Relaxed surfaces of NiV9O15 (P-1)

Miller indices refer to the conventional cell with roughly a = 7.5 Å, b = 8.8 Å, c = 9.1 Å, alpha = 80.8°, beta = 71.8°, gamma = 67.0°. A slab's termination, or an adsorbate's site, needn't be the most stable one. Unless it was free, the lattice is the bulk crystal's, which may come from another functional.

A (01-2) slab with N added as an adsorbate (1 N, 4 Ni, 60 O and 36 V atoms, net moment 56.9 μB), relaxed in RPBE with the first 50 atoms held:
101
Lattice="7.4752 0 0 -1.8545 18.6072 0 0 0 20.74" pbc="T T F"
O 0.244 9.993 5.805
O 7.233 2.348 6.083
O 1.21 17.483 6.128
O 4.596 1.286 6.235
O 1.258 4.988 6.161
O 3.851 6.284 6.219
O 1.964 12.396 6.18
O 4.562 13.71 6.188
O -1.379 16.158 6.156
O 5.379 8.71 6.275
Ni 6.893 4.214 6.459
V 0.277 11.55 6.601
V 2.785 0.625 6.706
V 6.359 0.858 6.68
V 2.947 4.574 6.712
V 3.521 8.096 6.738
V 3.749 11.974 6.696
V 4.291 15.509 6.688
V 0.365 15.716 6.652
V -0.258 8.354 6.775
O 2.493 2.643 7.08
O 4.958 4.072 7.122
O 1.587 7.72 7.052
O 3.323 10.089 7.093
O 2.34 15.225 7.114
O 4.021 17.517 7.092
O 0.87 0.335 7.213
O 5.766 11.522 7.19
O -0.097 13.845 7.167
O 6.648 6.513 7.29
V 0.661 2.375 7.9
V 4.403 2.409 7.922
V 0.997 5.973 7.875
V 4.904 6.014 7.874
V 5.205 9.764 7.916
V 5.608 13.449 7.92
V 1.761 13.469 7.94
V -1.552 17.217 7.918
V 2.184 17.179 7.908
Ni 1.603 9.86 8.069
O 0.248 16.548 8.37
O 3.54 0.431 8.476
O 6.199 1.67 8.46
O 2.879 5.345 8.477
O 4.312 7.874 8.507
O -0.53 9.084 8.517
O 0.912 11.652 8.462
O 3.599 12.771 8.471
O 5.073 15.318 8.471
O 0.332 4.144 8.629
O 3.777 2.946 9.606
O 6.109 12.797 9.642
O 2.802 16.604 9.683
O 5.434 17.818 9.734
O 1.228 1.743 9.762
O 5.384 5.416 9.779
O 0.571 6.654 9.762
O 4.65 10.357 9.768
O 1.306 14.017 9.754
O 2.009 9.153 9.868
Ni 0.599 15.823 10.211
V -0.293 4.675 10.316
V 3.447 4.71 10.344
V 0.076 8.515 10.333
V 3.805 8.478 10.32
V 0.378 12.241 10.274
V 4.261 12.29 10.308
V 3.1 1.119 10.355
V 6.678 1.056 10.364
V 4.515 15.878 10.36
O 4.929 0.572 10.913
O 3.234 6.754 11.019
O 6.62 3.015 11.107
O 5.71 8.196 11.15
O -0.092 10.47 11.094
O 2.379 11.896 11.12
O 4.008 14.159 11.084
O 1.612 4.449 11.157
O -1.132 15.606 11.18
O 0.647 18.024 11.185
V 2.48 17.334 11.408
V 1.156 2.514 11.529
V 1.323 6.477 11.535
V -1.28 17.584 11.513
V 5.226 6.241 11.555
V 1.908 10.024 11.57
V 5.43 10.212 11.552
V 2.003 13.912 11.573
Ni 4.692 2.887 11.777
O 4.287 16.989 11.927
O 0.234 0.81 12.016
O -0.487 5.807 11.996
O 0.248 13.218 12.014
O 2.851 2.112 12.064
O 1.047 8.226 12.099
O 3.636 9.528 12.071
O 5.16 11.967 12.061
O 1.859 15.643 12.064
O 4.35 4.751 12.154
V 5.916 13.864 12.2
N 5.701 14.314 13.68

A (01-2) slab (4 Ni, 60 O and 36 V atoms, net moment 59.9 μB), relaxed in RPBE with the first 50 atoms held:
100
Lattice="7.4752 0 0 -1.8545 18.6072 0 0 0 20.74" pbc="T T F"
O 0.244 9.993 5.805
O 7.233 2.348 6.083
O 1.21 17.483 6.128
O 4.596 1.286 6.235
O 1.258 4.988 6.161
O 3.851 6.284 6.219
O 1.964 12.396 6.18
O 4.562 13.71 6.188
O -1.379 16.158 6.156
O 5.379 8.71 6.275
Ni 6.893 4.214 6.459
V 0.277 11.55 6.601
V 2.785 0.625 6.706
V 6.359 0.858 6.68
V 2.947 4.574 6.712
V 3.521 8.096 6.738
V 3.749 11.974 6.696
V 4.291 15.509 6.688
V 0.365 15.716 6.652
V -0.258 8.354 6.775
O 2.493 2.643 7.08
O 4.958 4.072 7.122
O 1.587 7.72 7.052
O 3.323 10.089 7.093
O 2.34 15.225 7.114
O 4.021 17.517 7.092
O 0.87 0.335 7.213
O 5.766 11.522 7.19
O -0.097 13.845 7.167
O 6.648 6.513 7.29
V 0.661 2.375 7.9
V 4.403 2.409 7.922
V 0.997 5.973 7.875
V 4.904 6.014 7.874
V 5.205 9.764 7.916
V 5.608 13.449 7.92
V 1.761 13.469 7.94
V -1.552 17.217 7.918
V 2.184 17.179 7.908
Ni 1.603 9.86 8.069
O 0.248 16.548 8.37
O 3.54 0.431 8.476
O 6.199 1.67 8.46
O 2.879 5.345 8.477
O 4.312 7.874 8.507
O -0.53 9.084 8.517
O 0.912 11.652 8.462
O 3.599 12.771 8.471
O 5.073 15.318 8.471
O 0.332 4.144 8.629
O 3.773 2.927 9.611
O 2.78 16.594 9.723
O 5.414 17.804 9.734
O 1.227 1.726 9.763
O 5.381 5.401 9.78
O 0.565 6.641 9.764
O 4.653 10.361 9.769
O 6.128 12.907 9.769
O 1.339 14.025 9.778
O 2.003 9.131 9.87
Ni 0.647 15.816 10.17
V -0.298 4.662 10.318
V 3.444 4.696 10.34
V 0.068 8.5 10.333
V 3.803 8.461 10.321
V 0.49 12.209 10.3
V 4.119 12.229 10.321
V 4.521 15.915 10.324
V 3.109 1.098 10.365
V 6.678 1.057 10.367
O 4.933 0.556 10.95
O 3.236 6.736 11.026
O 6.623 3 11.119
O 5.705 8.162 11.148
O -0.09 10.454 11.126
O 2.349 11.834 11.074
O 3.958 14.157 11.05
O -1.072 15.59 11.146
O 1.613 4.429 11.16
O 0.663 17.96 11.189
V 1.159 2.498 11.528
V 1.32 6.447 11.534
V 5.976 13.706 11.544
V 2.509 17.326 11.464
V -1.269 17.583 11.503
V 5.223 6.215 11.56
V 1.885 9.965 11.589
V 5.434 10.169 11.552
V 1.973 14.129 11.639
Ni 4.689 2.859 11.781
O 0.254 0.788 12.022
O -0.49 5.785 12.005
O 4.347 16.969 11.966
O 2.849 2.085 12.078
O 1.04 8.196 12.112
O 3.63 9.521 12.084
O 5.163 11.968 12.051
O 0.287 13.283 12.059
O 4.348 4.724 12.157
O 2.005 15.684 12.436

A (01-2) slab with CO added as an adsorbate (1 C, 4 Ni, 61 O and 36 V atoms, net moment 59.9 μB), relaxed in RPBE with the first 50 atoms held:
102
Lattice="7.4752 0 0 -1.8545 18.6072 0 0 0 20.74" pbc="T T F"
O 0.244 9.993 5.805
O 7.233 2.348 6.083
O 1.21 17.483 6.128
O 4.596 1.286 6.235
O 1.258 4.988 6.161
O 3.851 6.284 6.219
O 1.964 12.396 6.18
O 4.562 13.71 6.188
O -1.379 16.158 6.156
O 5.379 8.71 6.275
Ni 6.893 4.214 6.459
V 0.277 11.55 6.601
V 2.785 0.625 6.706
V 6.359 0.858 6.68
V 2.947 4.574 6.712
V 3.521 8.096 6.738
V 3.749 11.974 6.696
V 4.291 15.509 6.688
V 0.365 15.716 6.652
V -0.258 8.354 6.775
O 2.493 2.643 7.08
O 4.958 4.072 7.122
O 1.587 7.72 7.052
O 3.323 10.089 7.093
O 2.34 15.225 7.114
O 4.021 17.517 7.092
O 0.87 0.335 7.213
O 5.766 11.522 7.19
O -0.097 13.845 7.167
O 6.648 6.513 7.29
V 0.661 2.375 7.9
V 4.403 2.409 7.922
V 0.997 5.973 7.875
V 4.904 6.014 7.874
V 5.205 9.764 7.916
V 5.608 13.449 7.92
V 1.761 13.469 7.94
V -1.552 17.217 7.918
V 2.184 17.179 7.908
Ni 1.603 9.86 8.069
O 0.248 16.548 8.37
O 3.54 0.431 8.476
O 6.199 1.67 8.46
O 2.879 5.345 8.477
O 4.312 7.874 8.507
O -0.53 9.084 8.517
O 0.912 11.652 8.462
O 3.599 12.771 8.471
O 5.073 15.318 8.471
O 0.332 4.144 8.629
O 3.796 2.925 9.643
O 1.309 1.748 9.711
O 2.765 16.571 9.735
O 5.415 17.825 9.739
O 5.372 5.385 9.784
O 0.556 6.642 9.753
O 4.644 10.349 9.77
O 6.122 12.89 9.766
O 1.338 14.004 9.778
O 1.982 9.123 9.871
Ni 0.653 15.796 10.164
V -0.331 4.615 10.315
V 3.418 4.667 10.321
V 0.045 8.48 10.336
V 3.78 8.456 10.322
V 0.478 12.189 10.301
V 4.113 12.217 10.318
V 4.52 15.916 10.321
V 6.544 1.05 10.372
V 3.135 1.161 10.38
O 4.915 0.528 10.917
O 6.71 2.941 10.966
O 3.229 6.74 11.035
O 3.972 14.148 11.047
O 1.604 4.416 11.112
O 5.674 8.123 11.144
O -0.104 10.437 11.129
O 2.341 11.828 11.08
O -1.065 15.555 11.123
O 0.692 17.968 11.251
V 1.116 2.459 11.449
V 1.311 6.432 11.514
V 5.977 13.681 11.543
V 2.502 17.264 11.503
V -1.223 17.539 11.483
V 5.19 6.165 11.577
V 1.868 9.95 11.593
V 5.424 10.144 11.555
V 1.978 14.078 11.633
O 0.224 0.778 11.914
O -0.509 5.745 11.978
O 5.155 11.95 12.046
O 4.361 16.961 11.957
O 2.783 2.085 12.111
O 4.298 4.665 12.098
O 1.016 8.179 12.105
O 3.613 9.51 12.083
O 0.275 13.254 12.063
O 2.004 15.644 12.437
Ni 3.807 3.2 13.251
C 4.348 3.347 14.899
O 4.701 3.436 16.004

A (01-2) slab with CO added as an adsorbate (1 C, 4 Ni, 61 O and 36 V atoms, net moment 59.9 μB), relaxed in RPBE with the first 50 atoms held:
102
Lattice="7.4752 0 0 -1.8545 18.6072 0 0 0 20.74" pbc="T T F"
O 0.244 9.993 5.805
O 7.233 2.348 6.083
O 1.21 17.483 6.128
O 4.596 1.286 6.235
O 1.258 4.988 6.161
O 3.851 6.284 6.219
O 1.964 12.396 6.18
O 4.562 13.71 6.188
O -1.379 16.158 6.156
O 5.379 8.71 6.275
Ni 6.893 4.214 6.459
V 0.277 11.55 6.601
V 2.785 0.625 6.706
V 6.359 0.858 6.68
V 2.947 4.574 6.712
V 3.521 8.096 6.738
V 3.749 11.974 6.696
V 4.291 15.509 6.688
V 0.365 15.716 6.652
V -0.258 8.354 6.775
O 2.493 2.643 7.08
O 4.958 4.072 7.122
O 1.587 7.72 7.052
O 3.323 10.089 7.093
O 2.34 15.225 7.114
O 4.021 17.517 7.092
O 0.87 0.335 7.213
O 5.766 11.522 7.19
O -0.097 13.845 7.167
O 6.648 6.513 7.29
V 0.661 2.375 7.9
V 4.403 2.409 7.922
V 0.997 5.973 7.875
V 4.904 6.014 7.874
V 5.205 9.764 7.916
V 5.608 13.449 7.92
V 1.761 13.469 7.94
V -1.552 17.217 7.918
V 2.184 17.179 7.908
Ni 1.603 9.86 8.069
O 0.248 16.548 8.37
O 3.54 0.431 8.476
O 6.199 1.67 8.46
O 2.879 5.345 8.477
O 4.312 7.874 8.507
O -0.53 9.084 8.517
O 0.912 11.652 8.462
O 3.599 12.771 8.471
O 5.073 15.318 8.471
O 0.332 4.144 8.629
O 3.775 2.934 9.609
O 2.779 16.594 9.718
O 5.413 17.812 9.73
O 1.229 1.732 9.764
O 5.383 5.409 9.781
O 0.565 6.646 9.764
O 4.654 10.364 9.762
O 6.105 12.928 9.795
O 1.337 14.024 9.766
O 2.004 9.138 9.865
Ni 0.629 15.792 10.161
V -0.295 4.671 10.316
V 3.446 4.703 10.341
V 0.071 8.508 10.332
V 3.801 8.466 10.319
V 0.457 12.213 10.283
V 4.167 12.259 10.307
V 4.52 15.917 10.328
V 3.112 1.108 10.366
V 6.678 1.063 10.368
O 4.933 0.56 10.942
O 3.233 6.744 11.021
O 3.949 14.165 11.035
O 6.621 3.009 11.113
O -0.099 10.465 11.103
O 2.362 11.847 11.058
O -1.078 15.616 11.138
O 1.612 4.442 11.161
O 5.703 8.176 11.152
O 0.662 17.981 11.198
V 1.161 2.508 11.526
V 1.319 6.462 11.537
V 5.427 10.185 11.544
V 2.502 17.33 11.455
V -1.269 17.6 11.497
V 5.224 6.226 11.558
V 1.893 10.002 11.57
V 1.982 14.098 11.615
Ni 4.691 2.873 11.782
V 5.933 13.8 11.803
O 0.248 0.808 12.026
O -0.49 5.796 12.005
O 0.297 13.248 12.007
O 4.339 16.979 11.961
O 2.853 2.099 12.074
O 1.041 8.212 12.102
O 3.625 9.521 12.073
O 5.142 11.95 12.058
O 4.349 4.738 12.158
O 1.995 15.662 12.397
C 5.619 14.354 13.746
O 5.434 14.624 14.851

A (01-2) slab (4 Ni, 60 O and 36 V atoms, net moment 59.9 μB), relaxed in RPBE with the first 50 atoms held:
100
Lattice="7.4752 0 0 -1.8545 18.6072 0 0 0 20.74" pbc="T T F"
O 0.244 9.993 5.805
O 7.233 2.348 6.083
O 1.21 17.483 6.128
O 4.596 1.286 6.235
O 1.258 4.988 6.161
O 3.851 6.284 6.219
O 1.964 12.396 6.18
O 4.562 13.71 6.188
O -1.379 16.158 6.156
O 5.379 8.71 6.275
Ni 6.893 4.214 6.459
V 0.277 11.55 6.601
V 2.785 0.625 6.706
V 6.359 0.858 6.68
V 2.947 4.574 6.712
V 3.521 8.096 6.738
V 3.749 11.974 6.696
V 4.291 15.509 6.688
V 0.365 15.716 6.652
V -0.258 8.354 6.775
O 2.493 2.643 7.08
O 4.958 4.072 7.122
O 1.587 7.72 7.052
O 3.323 10.089 7.093
O 2.34 15.225 7.114
O 4.021 17.517 7.092
O 0.87 0.335 7.213
O 5.766 11.522 7.19
O -0.097 13.845 7.167
O 6.648 6.513 7.29
V 0.661 2.375 7.9
V 4.403 2.409 7.922
V 0.997 5.973 7.875
V 4.904 6.014 7.874
V 5.205 9.764 7.916
V 5.608 13.449 7.92
V 1.761 13.469 7.94
V -1.552 17.217 7.918
V 2.184 17.179 7.908
Ni 1.603 9.86 8.069
O 0.248 16.548 8.37
O 3.54 0.431 8.476
O 6.199 1.67 8.46
O 2.879 5.345 8.477
O 4.312 7.874 8.507
O -0.53 9.084 8.517
O 0.912 11.652 8.462
O 3.599 12.771 8.471
O 5.073 15.318 8.471
O 0.332 4.144 8.629
O 3.788 2.897 9.641
O 1.297 1.736 9.745
O 0.559 6.671 9.73
O 2.79 16.571 9.72
O 5.412 17.812 9.739
O 5.362 5.375 9.809
O 4.651 10.355 9.771
O 6.122 12.895 9.767
O 1.329 14.027 9.778
O 1.992 9.143 9.872
Ni 0.67 15.83 10.179
V -0.329 4.594 10.326
V 3.437 4.665 10.317
V 0.065 8.501 10.332
V 3.787 8.465 10.317
V 0.484 12.206 10.299
V 4.115 12.225 10.317
V 4.529 15.907 10.315
V 3.13 1.091 10.377
V 6.595 1.06 10.377
O 4.934 0.509 10.901
O 6.741 2.942 11.002
O 3.222 6.743 10.997
O 3.964 14.15 11.04
O 1.572 4.449 11.065
O -0.099 10.453 11.129
O 2.344 11.841 11.08
O -1.075 15.554 11.133
O 5.689 8.14 11.165
O 0.664 17.854 11.161
V 1.182 2.477 11.522
V 1.308 6.457 11.488
V 5.978 13.691 11.54
V 2.514 17.279 11.478
V -1.264 17.548 11.501
V 5.206 6.237 11.561
V 1.874 9.971 11.595
V 5.425 10.167 11.558
V 1.978 14.108 11.637
O 0.224 0.752 11.943
O -0.488 5.767 11.95
O 4.361 16.942 11.972
O 1.028 8.192 12.105
O 3.619 9.521 12.083
O 5.156 11.963 12.056
O 0.28 13.272 12.062
O 2.725 1.726 12.255
O 4.373 4.847 12.292
Ni 3.501 3.312 12.528
O 2.033 15.647 12.464
